Relaxed structures from a DFT study of interstitial O near the interface of amorphous Al2O3 on amorphous InGaZnO4

They can include metastable forms and reference structures, such as a clean host or a free molecule. Learned potentials proposed many of the starting structures, and made any amorphous part.

A periodic cell (Al52Ga20In20O159Zn20), relaxed in r2SCAN:
271
Lattice="11 0 0 0 11 0 0 0 25.6374" pbc="T T T"
O 7.577 9.479 0.216
O 0.291 9.915 0.226
Ga 8.304 3.757 0.312
In 2.569 3.942 0.491
Zn 6.973 0.261 0.676
Zn 3.569 0.54 0.683
O 5.712 7.178 0.659
In 9.418 9.085 1.04
Ga 5.69 5.29 1.076
O 8.969 5.328 1.108
In 3.578 7.5 1.062
O 1.393 7.716 1.141
O 5.843 3.224 1.17
In 10.954 6.138 1.198
O 3.836 5.378 1.309
O 3.094 2.204 1.638
O 9.088 2.655 1.594
Zn 10.989 2.886 1.636
O 3.354 9.797 1.564
O 0.416 0.965 1.733
Zn 1.477 9.648 1.83
O 0.936 4.452 2.19
O 5.824 0.28 2.336
O 8.788 10.613 2.42
O 9.645 7.55 2.532
Ga 5.794 2.113 2.568
O 6.383 5.528 2.862
Zn 8.45 5.812 2.969
Ga 10.362 0.294 3.068
O 4.288 7.672 3.068
Ga 2.84 2.016 3.428
Zn 8.858 2.864 3.496
O 0.395 9.722 3.477
In 4.274 9.854 3.456
O 1.02 6.677 3.708
O 7.164 2.079 3.807
O 4.59 2.665 3.892
Zn 4.965 4.682 3.977
Ga 1.311 4.833 3.996
Ga 10.738 7.981 3.968
O 2.915 0.339 4.108
In 7.365 10.905 4.091
O 9.376 4.531 4.246
Zn 2.853 7.082 4.221
In 6.038 7.295 4.25
O 1.62 2.966 4.369
O 6.023 9.359 4.43
O 10.096 1.454 4.466
O 3.18 5.155 4.581
O 7.94 6.848 4.945
Zn 1.605 10.221 5.007
O 2.918 8.816 5.061
O 8.768 10.025 5.402
Ga 5.703 2.401 5.5
O 6.164 4.207 5.513
Zn 0.144 2.891 5.685
O 10.652 8.098 5.774
O 6.577 0.865 5.912
O 0.841 4.859 5.923
In 8.287 4.944 5.946
O 5.051 6.777 6.057
In 9.735 0.513 6.439
In 2.79 4.022 6.422
In 8.655 8.202 6.53
O 4.145 2.31 6.609
Zn 0.26 6.488 6.741
O 0.774 10.728 6.673
In 3.849 8.26 6.835
O 9.726 2.588 7.024
Zn 2.736 0.882 7.167
O 1.509 2.481 7.206
Zn 5.651 5.349 7.306
O 4.118 10.358 7.297
O 9.368 6.268 7.373
O 1.711 7.634 7.572
In 6.317 10.777 7.623
O 7.015 8.763 7.675
O 7.42 4.361 7.755
Ga 0.766 9.246 7.809
O 8.415 0.368 8.098
O 4.027 4.481 8.07
In 8.074 2.499 8.498
Ga 4.415 2.647 8.576
O 10.08 9.016 8.593
O 6.074 1.807 8.653
In 0.225 3.009 8.814
O 4.216 8.179 8.875
Zn 8.476 5.478 9.011
O 3.36 1.1 9.16
O 5.991 6.042 9.219
O 1.9 9.777 9.207
Ga 3.865 10.068 9.23
Zn 2.255 7.573 9.539
In 6.311 8.088 9.524
O 10.946 1.093 9.572
O 9.395 3.773 9.632
O 5.746 10.264 9.734
In 9.363 10.87 9.926
O 1.699 3.89 9.965
Zn 1.661 0.471 10.131
Ga 9.979 7.878 10.11
Ga 4.671 5.228 10.206
O 8.299 7.062 10.203
O 4.541 3.369 10.384
O 0.487 6.915 10.354
Zn 6.119 1.137 10.537
O 8.069 1.43 10.573
O 3.203 6.317 10.699
O 3.479 9.003 11.025
Ga 2.869 3.001 11.17
O 9.766 9.346 11.284
In 1.231 5.328 11.549
O 2.105 1.444 11.704
In 9.158 2.806 11.7
O 5.457 5.887 11.936
Zn 7.532 6.266 11.948
Ga 4.279 7.399 11.925
O 5.833 8.516 12.131
O 3.202 9.996 12.072
O 10.926 3.703 12.154
O 5.304 1.21 12.254
O 8.137 4.527 12.394
O 2.837 4.233 12.517
Zn 5.133 10.34 12.569
O 10.128 1.119 12.814
Ga 0.946 1.313 13.102
Ga 9.774 8.932 13.084
O 8.306 7.725 13.208
Zn 4.382 4.829 13.387
O 3.281 7.538 13.435
O 0.527 8.28 13.43
Ga 2.208 9.171 13.455
O 0.611 5.604 13.628
Ga 5.981 2.039 13.711
O 7.826 2.212 13.82
Ga 6.721 8.425 13.835
Al 10.994 4.005 13.898
O 5.897 3.843 14.009
O 1.454 10.81 14.035
Al 7.774 4.09 14.065
O 6.358 10.205 14.162
O 1.006 2.644 14.348
Al 0.628 6.967 14.646
O 9.474 9.921 14.579
In 9.326 1.048 14.814
O 9.479 3.917 14.846
O 7.452 5.612 15.036
O 3.089 9.271 15.172
O 4.136 5.734 15.272
Al 3.663 7.549 15.307
O 5.726 7.638 15.264
O 5.351 1.468 15.404
O 10.204 7.242 15.62
O 1.993 6.796 15.695
Al 6.229 10.96 15.746
O 3.083 3.438 15.847
Al 5.819 5.719 15.836
Al 1.936 10.481 15.758
Al 1.396 2.571 16.113
Al 2.487 5.089 16.098
Al 8.642 6.496 16.059
Al 9.819 8.986 16.053
O 7.88 0.298 16.283
O 2.259 1.06 16.345
O 10.534 1.908 16.426
Al 4.597 2.776 16.43
O 0.706 4.303 16.366
O 8.18 8.253 16.362
O 0.431 9.7 16.426
Al 9.841 3.606 16.678
O 5.736 4.131 16.776
O 5.531 9.778 16.834
Al 6.508 8.236 16.965
O 8.065 2.822 17.224
O 8.914 5.158 17.206
O 3.963 7.694 17.296
O 6.642 6.408 17.384
Al 7.276 4.332 17.63
O 2.703 10.192 17.705
Al 7.924 1.182 17.812
O 2.597 5.263 17.867
Al 4.173 9.342 17.859
O 4.3 1.96 17.953
O 1.531 2.582 18.126
Al 0.956 9.602 18.138
Al 2.631 1.092 18.185
Al 2.756 6.916 18.362
O 10.279 3.511 18.527
Al 1.136 4.359 18.505
O 1.378 7.965 18.579
O 10.183 9.107 18.623
O 6.496 0.558 18.658
Al 10.896 1.828 18.745
O 6.759 8.517 18.737
O 9.336 0.847 18.804
O 0.861 0.225 18.886
O 0.097 5.773 18.852
Al 9.457 5.052 19.23
Al 7.205 6.797 19.165
O 7.46 4.745 19.342
Al 10.687 7.445 19.294
O 8.936 6.838 19.366
Al 5.124 1.527 19.49
O 4.553 9.364 19.639
Al 9.48 10.327 19.696
Al 6.385 9.987 19.805
O 3.345 0.899 19.91
O 3.47 6.78 19.971
O 1.849 4.297 20.308
O 5.952 6.402 20.365
O 0.437 1.927 20.52
O 5.996 2.81 20.467
O 7.989 10.203 20.537
Al 0.97 0.209 20.77
Al 6.154 4.633 20.79
Al 4.854 7.781 20.759
O 5.573 0.361 20.892
O 2.062 9.766 20.862
O 9.784 4.712 20.957
Al 2.947 5.487 21.043
O 0.118 7.47 21.015
Al 3.757 10.475 20.968
O 10.436 10.386 21.129
Al 1.319 3.057 21.46
O 6.207 8.79 21.474
O 4.374 4.58 21.622
Al 6.603 1.665 21.829
Al 0.078 5.783 21.829
Al 1.671 8.178 21.785
O 3.627 8.284 22.02
O 1.853 6.298 22.171
Al 7.594 9.626 22.157
O 8.27 2.347 22.256
O 7.19 4.862 22.304
Al 8.872 4.204 22.394
O 2.697 2.47 22.486
O 1.012 0.449 22.582
O 0.478 4.014 22.651
O 3.875 10.951 22.775
Al 4.146 3.384 22.912
Al 10.61 10.238 22.908
O 6.989 0.11 23.027
O 9.059 9.08 23.015
O 5.616 2.416 23.13
O 9.795 5.941 23.102
Al 2.481 0.88 23.322
O 0.761 8.842 23.286
O 5.027 6.439 23.602
Al 4.148 7.91 23.639
Al 6.581 5.761 23.713
Al 9.283 7.46 23.774
Al 5.353 10.829 23.757
Al 8.712 1.731 23.876
O 9.997 0.537 24.208
O 9.323 3.549 24.203
O 7.583 7.162 24.199
Al 0.105 3.958 24.337
O 5.359 9.122 24.264
O 4.057 3.482 24.681
O 2.827 8.035 24.764
O 2.166 0.559 24.983
Al 5.716 2.651 25.018
Al 1.046 8.381 25.019
O 6.697 4.606 25.097
O 5.209 0.819 25.235
O 7.508 1.963 25.181
O 0.993 5.167 25.234
O 10.269 7.658 25.242
Al 6.562 8.219 25.207
O 0.595 2.591 25.34
Al 0.454 0.752 25.501

A periodic cell (Al52Ga20In20O159Zn20, charge +2), relaxed in r2SCAN:
271
Lattice="11 0 0 0 11 0 0 0 25.6374" pbc="T T T"
O 7.585 9.482 0.237
O 0.288 9.923 0.25
Ga 8.289 3.747 0.296
In 2.584 3.957 0.502
O 5.707 7.183 0.639
Zn 6.935 0.246 0.683
Zn 3.559 0.546 0.692
Ga 5.704 5.304 1.072
O 8.986 5.318 1.071
In 3.591 7.519 1.083
O 1.408 7.726 1.136
In 9.425 9.098 1.066
O 5.876 3.238 1.172
In 10.97 6.148 1.162
O 3.852 5.388 1.336
O 3.103 2.21 1.647
O 9.088 2.696 1.623
Zn 10.998 2.898 1.647
O 3.359 9.819 1.606
O 0.409 0.979 1.758
Zn 1.484 9.646 1.842
O 0.938 4.477 2.18
O 5.839 0.294 2.358
O 9.667 7.532 2.53
O 8.815 10.6 2.498
Ga 5.813 2.124 2.566
O 6.421 5.571 2.858
Zn 8.465 5.808 2.925
Ga 10.39 0.305 3.119
O 4.34 7.712 3.089
Ga 2.874 2.033 3.443
Zn 8.876 2.862 3.533
O 0.42 9.726 3.496
In 4.306 9.896 3.489
O 1.087 6.718 3.708
O 7.164 2.104 3.835
O 4.623 2.707 3.885
Zn 4.996 4.72 3.949
Ga 1.347 4.873 3.971
Ga 10.761 7.972 3.965
O 2.952 0.382 4.197
O 9.374 4.56 4.226
In 7.421 10.933 4.168
Zn 2.909 7.127 4.264
In 6.09 7.353 4.274
O 1.653 3.008 4.358
O 10.109 1.464 4.525
O 6.051 9.418 4.489
O 3.218 5.196 4.567
O 7.976 6.932 5.006
Zn 1.623 10.189 5.013
O 2.989 8.844 5.119
Ga 5.78 2.438 5.474
O 6.195 4.265 5.516
O 8.795 10.078 5.54
Zn 0.162 2.904 5.657
O 10.712 8.127 5.767
O 0.852 4.888 5.898
In 8.322 5.023 5.929
O 6.707 0.955 5.995
O 5.088 6.826 6.084
In 2.808 4.067 6.371
O 4.178 2.358 6.547
In 9.796 0.521 6.587
In 8.734 8.251 6.629
Zn 0.323 6.526 6.72
O 0.877 10.762 6.72
In 3.941 8.305 6.907
Zn 2.788 0.919 7.02
O 9.775 2.614 7.069
O 1.545 2.527 7.184
Zn 5.687 5.384 7.285
O 4.213 10.406 7.291
O 9.433 6.278 7.373
O 1.814 7.65 7.572
O 7.452 4.419 7.748
In 6.428 10.836 7.689
O 7.046 8.822 7.771
Ga 0.848 9.249 7.809
O 4.034 4.533 8.042
O 8.505 0.406 8.304
In 8.088 2.556 8.486
Ga 4.429 2.705 8.475
O 10.153 8.941 8.47
O 6.077 1.872 8.598
In 0.248 3.087 8.759
Zn 8.499 5.547 8.986
O 4.23 8.316 9.031
O 3.359 1.171 9.074
O 5.992 6.123 9.174
Ga 3.905 10.21 9.182
O 1.976 9.762 9.282
Zn 2.27 7.612 9.536
O 10.964 1.204 9.63
O 9.439 3.871 9.634
In 6.347 8.165 9.616
O 5.688 10.405 9.86
Zn 1.684 0.527 9.995
O 1.693 3.942 9.989
Ga 10 7.937 10.031
Ga 4.702 5.289 10.165
O 8.33 7.097 10.193
In 9.347 0.159 10.316
O 4.605 3.413 10.329
O 0.507 6.973 10.377
Zn 5.997 1.367 10.525
O 7.925 1.688 10.587
O 3.216 6.38 10.69
Ga 2.959 3.063 11.108
O 9.76 9.365 11.249
O 2.182 1.479 11.581
In 1.237 5.362 11.55
In 9.062 3.038 11.652
O 3.431 9.309 11.743
O 5.447 5.885 11.898
Zn 7.495 6.352 11.916
Ga 4.282 7.463 11.882
O 5.946 8.442 11.936
O 5.175 1.214 12.236
O 10.973 3.579 12.246
Zn 5.082 10.301 12.253
O 9.975 1.078 12.482
O 2.826 4.233 12.513
O 8.137 4.66 12.45
Ga 0.682 1.798 12.566
Ga 9.791 8.883 13.026
O 8.302 7.746 13.211
Ga 2.347 8.984 13.206
O 1.397 10.807 13.233
Zn 4.381 4.895 13.364
O 3.335 7.314 13.444
O 0.573 8.3 13.407
O 0.478 5.631 13.522
Ga 5.927 2.015 13.672
O 7.787 2.201 13.749
Ga 6.688 8.434 13.77
O 5.865 3.827 13.974
O 6.263 10.191 14.034
Al 0.054 4.033 14.121
Al 7.723 4.082 14.066
O 0.921 2.454 14.251
O 0.878 10.917 14.44
O 9.528 9.927 14.513
Al 0.621 6.957 14.596
In 9.337 1.065 14.701
O 9.411 3.829 14.835
O 7.429 5.592 15.038
O 2.99 9.251 14.979
O 5.71 7.623 15.211
O 4.128 5.68 15.317
Al 3.647 7.496 15.282
O 5.337 1.444 15.371
O 1.975 6.752 15.644
O 10.181 7.216 15.551
Al 6.197 10.919 15.648
O 3.066 3.364 15.795
Al 5.81 5.693 15.846
O 0.693 4.268 15.944
Al 1.951 10.303 15.921
Al 1.393 2.484 16.009
Al 2.467 5.029 16.041
Al 8.627 6.47 16.041
Al 9.807 8.954 15.988
O 7.856 0.271 16.185
O 2.24 0.964 16.297
O 8.185 8.246 16.337
O 10.521 1.875 16.389
Al 4.592 2.741 16.402
O 0.395 9.59 16.504
Al 9.753 3.53 16.657
O 5.732 4.093 16.773
O 5.5 9.747 16.769
Al 6.513 8.23 16.927
O 8.056 2.772 17.216
O 8.901 5.122 17.181
O 3.913 7.667 17.247
O 6.63 6.408 17.364
Al 7.265 4.283 17.63
O 2.689 10.091 17.658
Al 7.904 1.107 17.751
O 2.485 5.208 17.814
O 4.276 1.922 17.923
Al 4.194 9.29 17.864
O 1.514 2.583 18.024
Al 2.611 1.077 18.17
Al 0.916 9.538 18.226
Al 2.731 6.856 18.336
O 10.299 3.494 18.468
O 6.481 0.516 18.628
O 1.36 7.897 18.605
O 9.332 0.799 18.746
Al 10.883 1.789 18.675
Al 1.157 4.297 18.654
O 6.743 8.512 18.704
O 10.194 9.079 18.739
O 0.893 0.221 18.842
O 0.099 5.716 18.922
Al 7.192 6.789 19.142
Al 9.434 5.014 19.236
O 7.464 4.709 19.329
O 8.926 6.803 19.337
Al 10.669 7.403 19.331
Al 5.116 1.498 19.468
O 4.535 9.33 19.63
Al 9.452 10.327 19.725
Al 6.371 9.963 19.808
O 3.326 0.864 19.88
O 3.479 6.719 19.933
O 1.9 4.23 20.336
O 5.953 6.377 20.343
O 5.984 2.785 20.45
O 0.453 1.938 20.454
O 7.963 10.207 20.549
Al 0.97 0.22 20.754
Al 6.151 4.609 20.788
Al 4.848 7.746 20.755
O 2.032 9.749 20.832
O 5.549 0.338 20.873
O 9.77 4.678 20.963
Al 3.743 10.449 20.964
Al 2.965 5.466 21.057
O 0.087 7.45 21.053
O 10.424 10.434 21.137
Al 1.32 3.003 21.494
O 6.201 8.767 21.452
O 4.387 4.566 21.632
Al 6.593 1.642 21.822
Al 1.656 8.177 21.795
Al 0.058 5.751 21.855
O 3.609 8.269 22
O 1.839 6.285 22.145
Al 7.579 9.606 22.166
O 8.259 2.327 22.253
O 7.182 4.85 22.298
Al 8.85 4.172 22.401
O 2.712 2.458 22.503
O 1.018 0.488 22.555
O 0.478 3.996 22.651
O 3.863 10.927 22.769
Al 4.156 3.375 22.925
Al 10.606 10.258 22.91
O 6.975 0.099 23.017
O 9.061 9.076 23.005
O 5.613 2.391 23.131
O 9.785 5.925 23.117
Al 2.485 0.868 23.332
O 0.772 8.872 23.286
O 5.026 6.449 23.562
Al 4.152 7.921 23.633
Al 6.579 5.768 23.7
Al 9.285 7.459 23.777
Al 5.344 10.835 23.757
Al 8.707 1.715 23.875
O 10.004 0.533 24.206
O 9.321 3.53 24.196
O 7.581 7.17 24.192
Al 0.103 3.944 24.342
O 5.372 9.127 24.251
O 4.07 3.487 24.692
O 2.839 8.054 24.767
O 2.156 0.545 24.988
Al 5.72 2.651 25.023
Al 1.057 8.404 25.023
O 6.697 4.612 25.083
O 5.201 0.818 25.241
O 7.512 1.956 25.189
O 1.01 5.159 25.215
O 10.278 7.671 25.239
Al 6.572 8.23 25.206
O 0.586 2.586 25.355
Al 0.451 0.755 25.523

A periodic cell (Al52Ga20In20O159Zn20), relaxed in r2SCAN:
271
Lattice="11 0 0 0 11 0 0 0 25.6374" pbc="T T T"
O 7.577 9.476 0.226
O 0.287 9.914 0.239
Ga 8.302 3.756 0.3
In 2.574 3.954 0.476
Zn 6.949 0.252 0.669
Zn 3.552 0.542 0.677
O 5.708 7.188 0.659
Ga 5.697 5.301 1.067
O 8.964 5.337 1.086
In 3.581 7.511 1.084
O 1.392 7.715 1.142
In 9.416 9.087 1.054
O 5.845 3.233 1.161
In 10.945 6.145 1.172
O 3.842 5.383 1.313
O 3.084 2.213 1.626
O 9.088 2.671 1.599
Zn 10.994 2.899 1.63
O 3.344 9.813 1.59
O 0.411 0.975 1.733
Zn 1.467 9.639 1.842
O 0.923 4.483 2.184
O 5.827 0.286 2.342
O 8.794 10.608 2.45
Ga 5.798 2.119 2.555
O 9.644 7.552 2.554
O 6.397 5.565 2.856
Zn 8.447 5.821 2.943
Ga 10.367 0.311 3.073
O 4.292 7.7 3.093
Ga 2.849 2.042 3.421
Zn 8.851 2.891 3.496
O 0.397 9.737 3.498
In 4.277 9.883 3.479
O 1.044 6.732 3.737
O 7.16 2.096 3.807
O 4.6 2.697 3.869
Zn 4.978 4.707 3.954
Ga 1.329 4.882 3.971
Ga 10.729 7.999 3.999
O 2.921 0.376 4.136
In 7.378 10.922 4.115
O 9.349 4.564 4.246
Zn 2.87 7.134 4.29
In 6.042 7.329 4.278
O 1.635 3.009 4.353
O 10.097 1.476 4.47
O 6.026 9.395 4.459
O 3.198 5.198 4.559
O 7.934 6.915 5.007
Zn 1.613 10.231 5.015
O 2.956 8.859 5.13
Ga 5.738 2.434 5.473
O 6.176 4.248 5.501
O 8.764 10.044 5.455
Zn 0.127 2.943 5.651
O 10.669 8.144 5.815
O 6.627 0.914 5.937
O 0.834 4.891 5.888
In 8.273 4.999 5.95
O 5.059 6.844 6.103
In 2.791 4.055 6.37
In 9.754 0.541 6.45
O 4.155 2.341 6.548
In 8.657 8.242 6.612
Zn 0.273 6.503 6.741
O 0.802 10.753 6.7
In 3.885 8.312 6.93
O 9.733 2.617 7.024
Zn 2.744 0.948 7.073
O 1.49 2.527 7.165
Zn 5.651 5.409 7.335
O 4.16 10.434 7.287
O 9.388 6.299 7.386
O 1.759 7.612 7.576
In 6.352 10.834 7.659
O 7.415 4.418 7.769
O 7.045 8.836 7.826
Ga 0.793 9.215 7.771
O 4.013 4.52 8
O 8.455 0.41 8.132
In 8.089 2.552 8.491
Ga 4.431 2.723 8.5
O 6.083 1.868 8.621
O 10.126 9.04 8.606
In 0.243 3.072 8.787
Zn 8.478 5.53 9.022
O 4.213 8.353 9.02
O 3.292 1.239 9.081
O 5.989 6.139 9.221
O 1.961 9.733 9.188
Ga 3.858 10.261 9.191
O 9.423 3.823 9.617
Zn 2.298 7.633 9.57
O 10.925 1.21 9.7
In 6.298 8.178 9.688
O 5.658 10.42 9.823
Zn 1.582 0.453 10.002
O 1.711 3.932 9.964
In 9.359 10.91 9.971
Ga 10.012 7.903 10.129
O 8.347 7.072 10.238
O 4.629 3.44 10.328
Ga 4.77 5.31 10.298
O 0.531 6.954 10.38
Zn 6.111 1.286 10.549
O 8.068 1.494 10.567
O 3.253 6.383 10.706
Ga 2.964 3.132 11.092
O 9.787 9.375 11.298
O 2.642 0.288 11.582
In 1.246 5.375 11.593
In 9.201 2.839 11.677
O 3.379 9.137 11.807
O 5.906 8.48 11.935
O 2.317 1.668 12.012
O 5.493 5.903 11.991
Zn 7.571 6.276 11.982
Ga 4.245 7.43 11.999
O 5.257 1.213 12.233
O 10.967 3.707 12.16
Zn 4.904 10.327 12.288
O 8.156 4.52 12.4
O 2.874 4.303 12.479
O 10.132 1.121 12.809
Ga 9.806 8.922 13.1
Ga 0.922 1.264 13.191
O 8.303 7.754 13.21
Ga 2.28 9.106 13.308
O 0.557 8.246 13.415
Zn 4.355 4.918 13.46
O 3.284 7.246 13.535
Ga 5.93 2.028 13.692
O 0.62 5.583 13.671
Ga 6.681 8.457 13.743
O 7.787 2.186 13.8
Al 10.993 3.989 13.912
O 5.873 3.839 14
O 6.219 10.197 14.044
O 1.498 10.728 13.971
Al 7.757 4.054 14.058
O 0.99 2.627 14.382
O 9.497 9.923 14.588
Al 0.671 6.964 14.667
In 9.279 1.051 14.816
O 9.474 3.849 14.844
O 7.473 5.573 15.035
O 3.114 9.206 15.072
O 5.749 7.607 15.213
Al 3.667 7.488 15.329
O 5.312 1.447 15.378
O 4.15 5.679 15.391
O 10.213 7.216 15.604
Al 1.968 10.408 15.698
Al 6.168 10.917 15.653
Al 5.849 5.681 15.847
O 1.989 6.761 15.774
O 3.071 3.398 15.863
Al 1.397 2.531 16.135
Al 2.49 5.051 16.142
Al 8.651 6.471 16.057
Al 9.836 8.956 16.052
O 7.812 0.271 16.227
O 2.237 0.997 16.314
O 10.528 1.863 16.445
Al 4.598 2.749 16.427
O 0.699 4.266 16.4
O 8.201 8.231 16.367
O 0.469 9.637 16.393
Al 9.847 3.57 16.683
O 5.762 4.081 16.783
O 5.527 9.749 16.792
Al 6.52 8.22 16.927
O 8.079 2.768 17.222
O 8.915 5.12 17.203
O 3.975 7.669 17.3
O 6.65 6.396 17.369
Al 7.293 4.272 17.634
O 2.725 10.145 17.675
Al 7.9 1.12 17.779
O 4.295 1.915 17.939
O 2.602 5.217 17.907
Al 4.201 9.31 17.861
O 1.533 2.534 18.115
Al 0.974 9.562 18.107
Al 2.63 1.038 18.161
Al 2.76 6.885 18.356
O 10.277 3.474 18.537
Al 1.124 4.318 18.509
O 1.383 7.934 18.586
O 10.187 9.071 18.586
O 6.485 0.518 18.659
Al 10.884 1.778 18.707
O 6.751 8.504 18.713
O 9.325 0.785 18.763
O 0.869 0.18 18.861
O 0.092 5.742 18.854
Al 7.2 6.784 19.141
Al 9.452 5.027 19.227
O 7.462 4.713 19.337
Al 10.689 7.417 19.284
O 8.931 6.816 19.353
Al 5.114 1.494 19.482
O 4.556 9.338 19.643
Al 9.479 10.279 19.674
Al 6.386 9.96 19.801
O 3.342 0.859 19.898
O 3.466 6.76 19.974
O 1.836 4.262 20.311
O 5.953 6.381 20.347
O 0.43 1.888 20.494
O 5.985 2.787 20.458
O 7.992 10.17 20.53
Al 0.971 0.176 20.746
Al 6.152 4.613 20.777
Al 4.852 7.753 20.761
O 5.572 0.338 20.896
O 2.062 9.738 20.86
O 9.773 4.7 20.958
Al 2.937 5.458 21.032
O 0.111 7.45 21.011
Al 3.755 10.444 20.968
O 10.439 10.349 21.107
Al 1.3 3.018 21.45
O 6.209 8.763 21.476
O 4.371 4.563 21.616
Al 6.597 1.648 21.819
Al 0.072 5.762 21.823
Al 1.668 8.152 21.778
O 3.626 8.268 22.022
O 1.846 6.274 22.165
Al 7.593 9.607 22.154
O 8.262 2.332 22.251
O 7.184 4.848 22.298
Al 8.864 4.182 22.39
O 2.689 2.449 22.48
O 1.004 0.431 22.563
O 0.462 3.982 22.642
O 3.869 10.933 22.773
Al 4.139 3.364 22.9
Al 10.609 10.222 22.891
O 6.995 0.098 23.026
O 9.06 9.069 23.012
O 5.609 2.393 23.125
O 9.802 5.926 23.111
Al 2.471 0.859 23.311
O 0.761 8.828 23.285
O 5.028 6.438 23.602
Al 4.149 7.909 23.643
Al 6.581 5.758 23.701
Al 5.351 10.828 23.75
Al 9.288 7.45 23.773
Al 8.7 1.711 23.87
O 9.996 0.526 24.201
O 9.314 3.535 24.2
O 7.585 7.158 24.196
Al 0.097 3.95 24.327
O 5.364 9.123 24.261
O 4.057 3.48 24.67
O 2.835 8.044 24.778
O 2.153 0.549 24.974
Al 5.712 2.649 25.011
Al 1.05 8.386 25.02
O 6.697 4.607 25.088
O 5.199 0.814 25.235
O 7.503 1.954 25.181
O 0.993 5.161 25.219
O 10.266 7.661 25.246
Al 6.565 8.218 25.203
O 0.586 2.588 25.34
Al 0.444 0.751 25.498
